Relaxed structures from a DFT study of an adatom of Si on free-standing monolayer 2H-MoS2

They can include metastable forms and reference structures, such as a clean host or a free molecule. Learned potentials proposed many of the starting structures, and made any amorphous part.

A slab (Mo36S72Si, charge +1, net moment 1 μB), relaxed in HSE06:
109
Lattice="18.902 0 0 -9.451 16.3696 0 0 0 19" pbc="T T F"
S 0.003 1.821 7.112
S 3.152 1.82 7.098
S 6.303 1.82 7.092
S 9.455 1.821 7.102
S 12.606 1.823 7.124
S -1.576 4.54 7.118
S 1.577 4.548 7.099
S 4.729 4.549 7.091
S 7.879 4.549 7.096
S 11.027 4.546 7.11
S 14.171 4.531 7.128
S -3.155 7.263 7.11
S -0.001 7.274 7.098
S 3.152 7.277 7.092
S 6.304 7.277 7.096
S 9.451 7.275 7.103
S 12.599 7.271 7.109
S -4.732 10 7.104
S -1.579 10 7.097
S 1.577 10.005 7.095
S 4.73 10.005 7.102
S 7.876 10.005 7.11
S 11.021 10.004 7.109
S -6.314 12.734 7.11
S -3.155 12.731 7.097
S 0.002 12.733 7.097
S 3.158 12.734 7.107
S 6.307 12.734 7.124
S 9.434 12.735 7.127
S -7.882 15.463 7.117
S -4.727 15.459 7.097
S -1.573 15.461 7.095
S 1.581 15.465 7.107
S 4.738 15.467 7.136
S 15.749 1.809 7.166
S 7.866 15.462 7.166
Mo 6.302 0.001 8.642
Mo 9.448 0.001 8.649
Mo 4.73 2.731 8.641
Mo 7.875 2.73 8.644
Mo 3.155 5.459 8.641
Mo 6.302 5.457 8.642
Mo -1.575 8.182 8.648
Mo 1.577 8.185 8.642
Mo 4.726 8.183 8.644
Mo -3.153 10.912 8.646
Mo -0.001 10.912 8.643
Mo 3.15 10.91 8.649
Mo -4.728 13.642 8.648
Mo -1.577 13.641 8.643
Mo 0.016 0.027 8.677
Mo 3.157 0.003 8.651
Mo 12.595 0.002 8.671
Mo -1.544 2.729 8.677
Mo 1.586 2.734 8.654
Mo 11.019 2.73 8.663
Mo 14.154 2.728 8.692
Mo 15.75 5.449 8.668
Mo 0.006 5.461 8.652
Mo 9.448 5.457 8.651
Mo 12.596 5.458 8.665
Mo 7.875 8.182 8.651
Mo 11.023 8.183 8.655
Mo 14.174 8.182 8.655
Mo 6.298 10.906 8.663
Mo 9.449 10.908 8.665
Mo 12.598 10.912 8.655
Mo 1.574 13.641 8.65
Mo 4.724 13.634 8.67
Mo 7.865 13.622 8.692
Mo 11.019 13.643 8.667
Mo 6.288 16.362 8.714
S 0.032 1.837 10.227
S 3.167 1.825 10.197
S 6.301 1.82 10.191
S 9.437 1.818 10.2
S 12.57 1.819 10.227
S 4.729 4.549 10.19
S 7.87 4.547 10.194
S -1.558 4.564 10.211
S 1.589 4.558 10.197
S 11.013 4.552 10.208
S 14.164 4.565 10.222
S -3.149 7.279 10.204
S 0.005 7.282 10.196
S 3.152 7.275 10.191
S 6.298 7.271 10.194
S 9.447 7.273 10.201
S 12.597 7.281 10.206
S -4.724 10.004 10.2
S -1.575 10.004 10.193
S 1.572 10.001 10.192
S 4.718 9.992 10.2
S 7.874 9.99 10.208
S 11.029 9.997 10.206
S -6.297 12.731 10.203
S -3.15 12.732 10.193
S -0.005 12.729 10.192
S 3.137 12.72 10.204
S 6.285 12.704 10.227
S 9.46 12.712 10.222
S 4.685 15.436 10.232
S -7.852 15.467 10.211
S -4.717 15.461 10.195
S -1.579 15.459 10.192
S 1.558 15.455 10.205
S 15.776 1.855 10.262
S 7.919 15.463 10.262
Si 16.313 0.323 11.909

A slab (Mo36S72Si, charge +1, net moment 1 μB), relaxed in HSE06:
109
Lattice="18.902 0 0 -9.451 16.3696 0 0 0 19" pbc="T T F"
S 3.137 1.824 7.339
S 6.293 1.822 7.292
S 9.451 1.82 7.276
S 12.609 1.822 7.292
S 15.765 1.824 7.338
S -1.573 4.517 7.33
S 1.573 4.517 7.33
S 4.721 4.541 7.292
S 7.874 4.545 7.273
S 11.028 4.545 7.273
S 14.181 4.541 7.292
S -3.147 7.268 7.281
S 0 7.256 7.292
S 3.148 7.267 7.282
S 6.299 7.271 7.271
S 9.451 7.272 7.267
S 12.603 7.271 7.271
S -4.726 10.003 7.274
S -1.576 10.001 7.275
S 1.576 10.001 7.275
S 4.727 10.003 7.274
S 7.876 10.001 7.276
S 11.026 10.001 7.276
S -6.314 12.735 7.296
S -3.161 12.74 7.283
S 0 12.735 7.274
S 3.162 12.74 7.283
S 6.315 12.735 7.296
S 9.451 12.73 7.302
S -4.738 15.477 7.309
S -1.578 15.464 7.279
S 1.578 15.464 7.279
S 4.739 15.477 7.308
S 0 1.805 7.399
S -7.877 15.465 7.354
S 7.878 15.467 7.354
Mo 6.31 0.002 8.84
Mo 9.451 0.001 8.826
Mo 12.592 0.002 8.84
Mo 7.879 2.731 8.827
Mo 11.023 2.731 8.827
Mo 3.158 5.463 8.847
Mo 6.304 5.458 8.826
Mo 9.451 5.456 8.818
Mo 12.598 5.458 8.826
Mo 15.744 5.463 8.846
Mo -4.726 8.184 8.822
Mo -1.576 8.185 8.829
Mo 1.576 8.185 8.829
Mo 4.727 8.184 8.822
Mo 7.876 8.179 8.818
Mo 11.026 8.179 8.818
Mo -3.152 10.913 8.823
Mo 0 10.914 8.821
Mo 3.152 10.913 8.823
Mo 6.3 10.904 8.83
Mo 9.451 10.895 8.835
Mo 12.603 10.904 8.83
Mo -4.731 13.644 8.843
Mo -1.575 13.643 8.825
Mo 1.576 13.643 8.825
Mo 4.732 13.644 8.843
Mo 3.173 0.025 8.889
Mo 15.729 0.026 8.888
Mo 1.593 2.733 8.923
Mo 4.735 2.737 8.859
Mo 14.166 2.738 8.859
Mo 17.309 2.734 8.922
Mo 0 5.455 8.865
Mo 7.887 13.61 8.862
Mo 11.016 13.61 8.863
Mo 9.454 16.356 8.884
S 3.201 1.839 10.441
S 6.325 1.823 10.39
S 9.451 1.821 10.374
S 12.577 1.824 10.389
S 15.701 1.839 10.441
S -1.599 4.593 10.421
S 1.599 4.593 10.421
S 4.744 4.566 10.393
S 7.882 4.551 10.372
S 11.02 4.551 10.371
S 14.158 4.566 10.393
S -3.156 7.291 10.38
S 0 7.293 10.388
S 3.157 7.291 10.38
S 6.304 7.277 10.37
S 9.451 7.271 10.366
S 12.598 7.277 10.37
S -4.721 9.998 10.373
S -1.574 10.008 10.371
S 1.575 10.008 10.371
S 4.722 9.998 10.373
S 7.872 9.982 10.376
S 11.031 9.982 10.376
S -6.289 12.704 10.393
S -3.145 12.728 10.376
S 0 12.73 10.371
S 3.146 12.728 10.376
S 6.29 12.704 10.393
S 9.451 12.679 10.408
S -4.688 15.455 10.402
S -1.563 15.457 10.379
S 1.564 15.457 10.379
S 4.689 15.456 10.402
S -7.804 15.421 10.464
S 7.808 15.423 10.459
S 0 2.073 10.676
Si 0.002 0.096 11.733

A slab (Mo36S72Si, net moment 2 μB), relaxed in HSE06:
109
Lattice="18.902 0 0 -9.451 16.3696 0 0 0 19" pbc="T T F"
S 0.002 1.826 6.858
S 3.151 1.819 6.863
S 6.301 1.818 6.862
S 9.451 1.818 6.862
S 12.602 1.819 6.863
S 15.75 1.827 6.858
S -1.575 4.546 6.865
S 1.576 4.549 6.863
S 4.726 4.547 6.861
S 7.876 4.547 6.861
S 11.027 4.547 6.862
S 14.177 4.549 6.863
S -3.15 7.275 6.865
S 0 7.275 6.865
S 3.15 7.276 6.863
S 6.301 7.275 6.862
S 9.452 7.275 6.862
S 12.603 7.276 6.863
S -4.725 10.004 6.865
S -1.575 10.003 6.865
S 1.575 10.004 6.865
S 4.724 10.002 6.863
S 7.876 10.004 6.863
S 11.028 10.002 6.863
S -6.3 12.732 6.866
S -3.15 12.731 6.865
S 0 12.731 6.865
S 3.151 12.732 6.866
S 6.295 12.726 6.858
S 9.457 12.726 6.858
S -7.868 15.458 6.858
S -4.723 15.459 6.863
S -1.575 15.459 6.863
S 1.574 15.459 6.863
S 4.718 15.458 6.858
S 7.876 15.46 6.881
Mo 0.023 0.013 8.404
Mo 3.153 -0.001 8.411
Mo 6.302 0 8.41
Mo 9.451 0 8.41
Mo 12.599 -0.002 8.411
Mo 15.73 0.013 8.404
Mo -1.575 2.726 8.412
Mo 1.576 2.731 8.41
Mo 4.727 2.729 8.409
Mo 7.876 2.728 8.409
Mo 11.026 2.728 8.409
Mo 14.177 2.731 8.411
Mo -3.15 5.457 8.412
Mo 0.001 5.457 8.412
Mo 3.152 5.457 8.41
Mo 6.301 5.456 8.409
Mo 9.451 5.456 8.409
Mo 12.601 5.457 8.41
Mo -4.725 8.185 8.412
Mo -1.575 8.184 8.413
Mo 1.575 8.185 8.412
Mo 4.726 8.184 8.41
Mo 7.876 8.183 8.409
Mo 11.027 8.184 8.41
Mo -6.3 10.912 8.412
Mo -3.15 10.913 8.413
Mo 0 10.913 8.413
Mo 3.151 10.912 8.412
Mo 6.299 10.911 8.411
Mo 9.454 10.911 8.411
Mo -7.877 13.642 8.412
Mo -4.724 13.641 8.412
Mo -1.575 13.641 8.412
Mo 1.575 13.641 8.412
Mo 4.728 13.642 8.412
Mo 7.876 13.615 8.404
S 0.005 1.82 9.961
S 3.153 1.82 9.958
S 6.302 1.82 9.957
S 9.451 1.819 9.957
S 12.6 1.82 9.957
S 15.748 1.821 9.961
S -1.575 4.546 9.959
S 1.577 4.549 9.959
S 4.727 4.547 9.957
S 7.876 4.547 9.956
S 11.026 4.547 9.957
S 14.175 4.549 9.959
S -3.15 7.275 9.96
S 0.001 7.275 9.96
S 3.151 7.275 9.958
S 6.302 7.274 9.957
S 9.451 7.274 9.957
S 12.601 7.275 9.959
S -4.725 10.003 9.96
S -1.575 10.003 9.96
S 1.576 10.003 9.96
S 4.725 10.001 9.959
S 7.876 10.001 9.958
S 11.027 10.001 9.959
S -6.301 12.732 9.959
S -3.15 12.732 9.96
S 0 12.732 9.96
S 3.152 12.732 9.959
S 6.302 12.727 9.961
S 9.451 12.727 9.961
S -7.872 15.463 9.961
S -4.723 15.461 9.959
S -1.575 15.461 9.959
S 1.573 15.461 9.959
S 4.722 15.462 9.961
S 7.876 15.46 9.971
Si 7.873 15.465 12.142

A slab (Mo36S72Si, net moment 2 μB), relaxed in HSE06:
109
Lattice="18.902 0 0 -9.451 16.3696 0 0 0 19" pbc="T T F"
S 4.706 15.449 7.046
S 0.013 1.826 7.058
S 3.159 1.819 7.055
S 6.305 1.818 7.054
S 9.453 1.819 7.058
S 12.601 1.822 7.063
S 15.758 1.828 7.08
S 7.882 4.55 7.057
S 11.03 4.549 7.066
S 14.173 4.54 7.073
S -1.572 4.551 7.066
S 1.579 4.554 7.056
S 4.731 4.55 7.053
S -3.154 7.269 7.071
S -0.002 7.277 7.061
S 3.152 7.28 7.055
S 6.306 7.279 7.057
S 9.455 7.277 7.064
S 12.602 7.274 7.07
S -4.729 10.001 7.068
S -1.58 10.001 7.062
S 1.572 10.003 7.057
S 4.727 10.005 7.058
S 7.88 10.006 7.066
S 11.025 10.005 7.07
S -6.308 12.732 7.07
S -3.155 12.729 7.062
S -0.005 12.729 7.058
S 3.147 12.728 7.058
S 6.304 12.73 7.064
S 9.442 12.733 7.074
S -7.871 15.46 7.065
S -4.724 15.457 7.06
S -1.577 15.457 7.057
S 1.57 15.459 7.057
S 7.887 15.461 7.08
Mo 0.027 0.03 8.614
Mo 3.157 0.001 8.609
Mo 6.302 0 8.604
Mo 12.592 0.001 8.605
Mo -1.535 2.735 8.616
Mo 1.591 2.737 8.604
Mo 4.733 2.731 8.601
Mo 7.877 2.729 8.603
Mo 11.022 2.728 8.611
Mo 14.158 2.727 8.619
Mo -3.148 5.45 8.621
Mo 0.005 5.461 8.61
Mo 3.157 5.461 8.601
Mo 6.304 5.458 8.603
Mo 9.452 5.458 8.61
Mo 12.602 5.457 8.619
Mo -4.727 8.184 8.617
Mo -1.576 8.184 8.612
Mo 1.576 8.186 8.605
Mo 4.727 8.185 8.604
Mo 7.878 8.185 8.61
Mo 11.026 8.184 8.616
Mo -6.302 10.913 8.617
Mo -3.153 10.912 8.612
Mo -0.003 10.911 8.607
Mo 3.147 10.91 8.605
Mo 6.299 10.91 8.611
Mo 9.452 10.913 8.619
Mo -7.88 13.646 8.621
Mo -4.726 13.641 8.611
Mo -1.578 13.639 8.606
Mo 1.569 13.638 8.605
Mo 4.723 13.632 8.605
Mo 7.866 13.626 8.62
Mo -0.004 16.367 8.605
Mo 6.273 16.353 8.588
S 4.73 4.55 10.149
S 0.033 1.837 10.166
S 3.165 1.825 10.152
S 6.304 1.821 10.15
S 9.445 1.816 10.154
S 12.583 1.816 10.165
S 15.804 1.785 10.209
S 7.875 4.547 10.153
S 11.022 4.546 10.16
S 14.175 4.545 10.169
S -1.563 4.554 10.163
S 1.588 4.556 10.153
S -3.149 7.275 10.163
S 0.004 7.279 10.157
S 3.154 7.277 10.151
S 6.3 7.274 10.153
S 9.449 7.274 10.161
S 12.6 7.276 10.166
S -4.725 10.004 10.163
S -1.575 10.004 10.158
S 1.573 10.003 10.153
S 4.721 9.999 10.154
S 7.873 10 10.161
S 11.027 10.002 10.166
S -6.3 12.734 10.162
S -3.15 12.732 10.158
S -0.004 12.73 10.154
S 3.145 12.727 10.152
S 6.289 12.717 10.166
S 9.449 12.731 10.169
S -7.863 15.467 10.162
S -4.72 15.462 10.156
S -1.577 15.459 10.153
S 1.568 15.458 10.152
S 4.709 15.45 10.151
S 7.874 15.52 10.204
Si 16.481 0.418 11.954

A slab (Mo36S72Si), relaxed in HSE06:
109
Lattice="18.902 0 0 -9.451 16.3696 0 0 0 19" pbc="T T F"
S 0.002 1.827 6.86
S 3.15 1.819 6.867
S 6.301 1.818 6.866
S 9.451 1.818 6.866
S 12.602 1.818 6.867
S 15.749 1.828 6.861
S -1.575 4.547 6.869
S 1.576 4.549 6.867
S 4.725 4.547 6.866
S 7.876 4.547 6.866
S 11.027 4.547 6.866
S 14.176 4.55 6.867
S -3.15 7.276 6.869
S 0 7.276 6.869
S 3.15 7.276 6.868
S 6.3 7.275 6.866
S 9.451 7.275 6.866
S 12.602 7.276 6.868
S -4.725 10.004 6.869
S -1.575 10.004 6.87
S 1.575 10.004 6.869
S 4.724 10.002 6.868
S 7.876 10.003 6.867
S 11.028 10.002 6.867
S -6.301 12.732 6.87
S -3.15 12.731 6.869
S 0 12.731 6.869
S 3.151 12.732 6.87
S 6.295 12.726 6.861
S 9.456 12.725 6.861
S -7.868 15.457 6.86
S -4.724 15.459 6.867
S -1.575 15.459 6.868
S 1.573 15.459 6.867
S 4.718 15.457 6.861
S 7.876 15.46 6.883
Mo 0.022 0.014 8.405
Mo 6.301 0 8.415
Mo 9.45 0 8.415
Mo 15.73 0.015 8.405
Mo -1.575 2.725 8.415
Mo 1.575 2.731 8.414
Mo 4.726 2.729 8.413
Mo 7.876 2.728 8.413
Mo 11.025 2.728 8.413
Mo 14.177 2.731 8.414
Mo -3.151 5.457 8.416
Mo 0.001 5.457 8.416
Mo 3.151 5.457 8.415
Mo 6.301 5.456 8.413
Mo 9.451 5.456 8.413
Mo 12.601 5.457 8.415
Mo -4.725 8.185 8.417
Mo -1.575 8.185 8.417
Mo 1.575 8.185 8.417
Mo 4.726 8.184 8.415
Mo 7.876 8.183 8.414
Mo 11.026 8.184 8.415
Mo -6.301 10.912 8.416
Mo -3.15 10.913 8.417
Mo 0 10.913 8.417
Mo 3.15 10.912 8.417
Mo 6.298 10.911 8.415
Mo 9.453 10.911 8.414
Mo -4.725 13.641 8.416
Mo -1.575 13.641 8.417
Mo 1.575 13.642 8.416
Mo 4.73 13.642 8.415
Mo 7.876 13.615 8.407
Mo 11.022 13.642 8.415
Mo -6.299 16.368 8.414
Mo 3.148 16.368 8.414
S 0.003 1.82 9.964
S 3.152 1.82 9.961
S 6.301 1.819 9.961
S 9.451 1.819 9.962
S 12.6 1.82 9.961
S 15.749 1.821 9.964
S -1.575 4.545 9.962
S 1.577 4.548 9.963
S 4.727 4.547 9.961
S 7.876 4.547 9.961
S 11.025 4.547 9.962
S 14.175 4.549 9.963
S -3.15 7.275 9.965
S 0 7.275 9.964
S 3.151 7.275 9.963
S 6.301 7.274 9.962
S 9.451 7.274 9.962
S 12.601 7.275 9.963
S -4.726 10.003 9.965
S -1.575 10.004 9.965
S 1.575 10.003 9.965
S 4.725 10.001 9.963
S 7.876 10.001 9.962
S 11.027 10.001 9.963
S -6.303 12.733 9.962
S -3.15 12.732 9.964
S 0 12.732 9.965
S 3.153 12.733 9.963
S 6.302 12.727 9.965
S 9.45 12.727 9.965
S -7.874 15.463 9.964
S -4.724 15.461 9.963
S -1.575 15.461 9.963
S 1.574 15.461 9.963
S 4.724 15.463 9.964
S 7.876 15.458 9.974
Si 7.875 15.48 12.14

A slab (Mo36S72Si, charge -1, net moment 1 μB), relaxed in r2SCAN+rVV10:
109
Lattice="19.0338 0 0 -9.5169 16.4837 0 0 0 19" pbc="T T F"
S 0.005 1.841 6.859
S 3.176 1.833 6.867
S 6.346 1.833 6.867
S 9.519 1.831 6.867
S 12.691 1.833 6.867
S 15.86 1.841 6.86
S -1.584 4.58 6.87
S 1.588 4.583 6.868
S 4.761 4.579 6.867
S 7.934 4.58 6.867
S 11.104 4.581 6.867
S 14.277 4.582 6.868
S -3.171 7.328 6.871
S 0.002 7.327 6.871
S 3.174 7.328 6.869
S 6.346 7.327 6.867
S 9.52 7.326 6.867
S 12.693 7.328 6.869
S -4.756 10.073 6.871
S -1.583 10.075 6.872
S 1.587 10.075 6.871
S 4.758 10.072 6.869
S 7.934 10.073 6.867
S 11.107 10.072 6.868
S -6.342 12.821 6.87
S -3.171 12.821 6.871
S 0.002 12.82 6.871
S 3.175 12.822 6.871
S 6.34 12.815 6.86
S 9.525 12.814 6.86
S -7.92 15.567 6.859
S -4.754 15.567 6.868
S -1.583 15.568 6.869
S 1.585 15.568 6.869
S 4.752 15.566 6.86
S 7.934 15.57 6.886
Mo 0.029 0.016 8.411
Mo 3.176 0 8.42
Mo 6.348 0.002 8.422
Mo 9.518 0.001 8.422
Mo 12.69 0 8.42
Mo 15.838 0.016 8.411
Mo -1.584 2.744 8.42
Mo 1.589 2.75 8.42
Mo 4.762 2.749 8.42
Mo 7.932 2.748 8.421
Mo 11.104 2.749 8.421
Mo 14.277 2.75 8.42
Mo -3.17 5.496 8.423
Mo 0.002 5.495 8.423
Mo 3.176 5.496 8.422
Mo 6.346 5.495 8.42
Mo 9.519 5.495 8.421
Mo 12.69 5.496 8.422
Mo -4.757 8.243 8.424
Mo -1.584 8.242 8.425
Mo 1.588 8.242 8.424
Mo 4.761 8.241 8.422
Mo 7.933 8.242 8.421
Mo 11.105 8.241 8.422
Mo -6.342 10.99 8.423
Mo -3.171 10.99 8.425
Mo 0.002 10.99 8.425
Mo 3.174 10.99 8.424
Mo 6.345 10.989 8.42
Mo 9.521 10.989 8.42
Mo -7.932 13.739 8.42
Mo -4.756 13.737 8.423
Mo -1.584 13.737 8.424
Mo 1.588 13.737 8.424
Mo 4.764 13.739 8.421
Mo 7.933 13.708 8.41
S 0.006 1.833 9.976
S 3.177 1.834 9.974
S 6.346 1.834 9.975
S 9.519 1.833 9.975
S 12.69 1.834 9.974
S 15.858 1.834 9.975
S -1.583 4.576 9.975
S 1.589 4.581 9.975
S 4.761 4.578 9.975
S 7.933 4.58 9.974
S 11.103 4.58 9.975
S 14.276 4.579 9.975
S -3.171 7.327 9.978
S 0.002 7.325 9.978
S 3.176 7.327 9.976
S 6.347 7.326 9.975
S 9.518 7.325 9.975
S 12.691 7.327 9.977
S -4.757 10.073 9.978
S -1.583 10.074 9.979
S 1.588 10.074 9.978
S 4.761 10.072 9.976
S 7.934 10.072 9.974
S 11.104 10.073 9.976
S -6.345 12.824 9.975
S -3.172 12.822 9.978
S 0.002 12.821 9.978
S 3.178 12.824 9.975
S 6.347 12.818 9.976
S 9.518 12.816 9.975
S -7.926 15.572 9.976
S -4.755 15.569 9.975
S -1.583 15.57 9.976
S 1.586 15.57 9.976
S 4.758 15.571 9.976
S 7.934 15.569 9.976
Si 7.948 15.574 12.141

A slab (Mo36S72Si, charge -1, net moment 1 μB), relaxed in r2SCAN+rVV10:
109
Lattice="19.0338 0 0 -9.5169 16.4837 0 0 0 19" pbc="T T F"
S 15.838 1.845 7.045
S -0.011 1.835 7.113
S 3.168 1.833 7.086
S 6.34 1.832 7.085
S 9.511 1.83 7.081
S 12.68 1.832 7.076
S -1.588 4.587 7.082
S 1.588 4.569 7.1
S 4.752 4.58 7.094
S 7.923 4.582 7.085
S 11.096 4.583 7.079
S 14.271 4.586 7.076
S -3.168 7.331 7.085
S 0.004 7.318 7.099
S 3.17 7.325 7.098
S 6.34 7.329 7.092
S 9.51 7.331 7.086
S 12.687 7.331 7.082
S -4.754 10.073 7.084
S -1.579 10.07 7.09
S 1.59 10.071 7.097
S 4.758 10.076 7.098
S 7.926 10.078 7.095
S 11.1 10.077 7.085
S -6.339 12.816 7.081
S -3.163 12.815 7.083
S 0.006 12.816 7.09
S 3.182 12.822 7.099
S 6.355 12.823 7.101
S 9.513 12.823 7.086
S -7.914 15.557 7.06
S -4.752 15.565 7.081
S -1.584 15.564 7.084
S 1.584 15.562 7.085
S 4.751 15.565 7.082
S 7.922 15.575 7.113
Mo 9.516 -0.001 8.639
Mo 12.683 0.001 8.636
Mo 15.833 0.063 8.623
Mo 1.604 2.74 8.649
Mo 4.756 2.744 8.646
Mo 7.928 2.748 8.638
Mo 14.271 2.75 8.629
Mo 17.378 2.74 8.623
Mo 11.096 2.751 8.633
Mo 6.342 5.497 8.646
Mo 9.514 5.496 8.638
Mo 12.682 5.498 8.633
Mo 15.857 5.499 8.636
Mo -4.759 8.243 8.639
Mo -1.584 8.241 8.646
Mo 7.927 8.243 8.646
Mo 11.101 8.243 8.638
Mo -6.34 10.988 8.638
Mo -3.168 10.987 8.642
Mo 0.003 10.987 8.648
Mo 9.519 10.993 8.646
Mo -7.926 13.734 8.634
Mo -4.748 13.73 8.635
Mo -1.582 13.733 8.642
Mo 1.588 13.735 8.646
Mo 7.947 13.725 8.65
Mo -9.475 16.459 8.633
Mo -6.34 16.479 8.634
Mo -3.169 16.48 8.637
Mo 0 5.483 8.653
Mo 3.169 5.495 8.653
Mo 1.585 8.242 8.653
Mo 4.759 8.242 8.652
Mo 3.172 10.99 8.653
Mo 6.343 10.992 8.654
Mo 4.768 13.742 8.653
S 3.18 1.821 10.207
S 6.347 1.826 10.195
S 9.516 1.833 10.191
S 12.682 1.836 10.189
S 15.846 1.841 10.218
S -1.605 4.568 10.19
S 1.587 4.569 10.21
S 4.759 4.576 10.202
S 7.931 4.579 10.196
S 11.101 4.58 10.189
S 14.267 4.583 10.189
S -3.175 7.325 10.197
S -0.003 7.319 10.204
S 3.171 7.326 10.209
S 6.346 7.325 10.205
S 9.517 7.326 10.196
S 12.687 7.326 10.191
S -4.757 10.073 10.194
S -1.586 10.073 10.202
S 1.585 10.074 10.208
S 4.758 10.074 10.209
S 7.933 10.074 10.202
S 11.108 10.073 10.195
S -6.339 12.818 10.191
S -3.168 12.818 10.196
S 0 12.821 10.202
S 3.176 12.827 10.204
S 6.353 12.825 10.211
S 9.529 12.819 10.208
S -7.906 15.553 10.191
S -4.753 15.563 10.191
S -1.585 15.567 10.194
S 1.585 15.571 10.197
S 4.759 15.59 10.19
S -0.071 1.787 10.289
S 7.933 15.65 10.288
Si 18.23 0.466 11.955

A slab (Mo36S72Si, charge -1, net moment 1 μB), relaxed in r2SCAN+rVV10:
109
Lattice="19.0338 0 0 -9.5169 16.4837 0 0 0 19" pbc="T T F"
S 7.924 4.563 7.339
S 11.11 4.563 7.338
S -3.163 7.319 7.332
S 3.164 7.319 7.333
S 6.336 7.307 7.319
S 9.517 7.307 7.312
S 12.699 7.307 7.318
S -4.749 10.069 7.311
S -1.582 10.078 7.322
S 1.584 10.078 7.322
S 4.75 10.069 7.313
S 7.922 10.059 7.3
S 11.112 10.059 7.3
S -6.333 12.813 7.314
S -3.171 12.833 7.329
S 0.001 12.832 7.329
S 3.173 12.833 7.33
S 6.335 12.813 7.315
S 9.517 12.815 7.313
S -1.592 15.578 7.349
S 1.594 15.578 7.349
S 3.124 1.845 7.432
S 6.319 1.831 7.372
S 9.517 1.829 7.352
S 12.715 1.83 7.372
S 15.91 1.845 7.431
S -1.574 4.555 7.408
S 1.575 4.554 7.409
S 4.742 4.556 7.364
S 14.292 4.556 7.362
S 0.001 7.313 7.351
S -7.909 15.566 7.37
S -4.776 15.591 7.37
S 4.778 15.591 7.372
S 7.911 15.567 7.371
S 0 1.818 7.551
Mo 4.747 2.748 8.948
Mo 7.928 2.744 8.907
Mo 11.106 2.745 8.907
Mo 14.286 2.749 8.947
Mo -3.178 5.516 8.914
Mo 0.001 5.517 8.948
Mo 3.178 5.515 8.915
Mo 6.343 5.49 8.894
Mo 9.517 5.487 8.883
Mo 12.692 5.49 8.893
Mo -4.758 8.245 8.873
Mo 4.759 8.245 8.874
Mo 7.928 8.232 8.862
Mo 11.106 8.232 8.862
Mo -1.585 8.257 8.888
Mo 1.586 8.257 8.889
Mo -3.17 10.992 8.874
Mo 0.001 10.997 8.879
Mo 3.172 10.993 8.875
Mo 6.34 10.976 8.865
Mo 9.517 10.961 8.851
Mo 12.695 10.976 8.864
Mo -7.912 13.702 8.868
Mo -4.758 13.73 8.891
Mo -1.585 13.739 8.891
Mo 1.587 13.739 8.891
Mo 4.761 13.73 8.892
Mo 7.913 13.703 8.869
Mo 9.52 16.379 8.929
Mo -3.172 16.48 8.919
Mo 0.001 16.481 8.905
Mo 3.173 16.48 8.92
Mo 15.871 0 8.963
Mo -1.585 2.796 9.046
Mo 1.583 2.796 9.047
Mo -6.351 16.481 8.961
S 7.935 4.585 10.449
S 11.1 4.585 10.449
S 6.349 7.334 10.431
S 9.517 7.327 10.422
S 12.686 7.334 10.43
S -3.181 7.361 10.448
S 3.182 7.361 10.45
S -4.759 10.074 10.426
S -1.587 10.09 10.436
S 1.588 10.09 10.437
S 4.76 10.074 10.427
S 7.932 10.059 10.414
S 11.103 10.06 10.413
S -6.336 12.79 10.439
S -3.171 12.813 10.441
S 0.001 12.818 10.444
S 3.173 12.813 10.442
S 6.338 12.791 10.441
S 9.517 12.775 10.414
S 3.192 1.827 10.542
S 6.355 1.828 10.479
S 9.517 1.83 10.46
S 12.68 1.829 10.479
S 15.842 1.829 10.543
S 4.769 4.601 10.476
S 14.265 4.602 10.475
S -1.623 4.681 10.522
S 1.623 4.68 10.523
S 0 7.373 10.463
S -7.907 15.516 10.517
S -4.74 15.545 10.477
S 4.742 15.546 10.478
S 7.911 15.519 10.518
S -1.58 15.558 10.462
S 1.581 15.558 10.462
S -0.003 2.397 11.005
Si 0.001 0.38 11.7
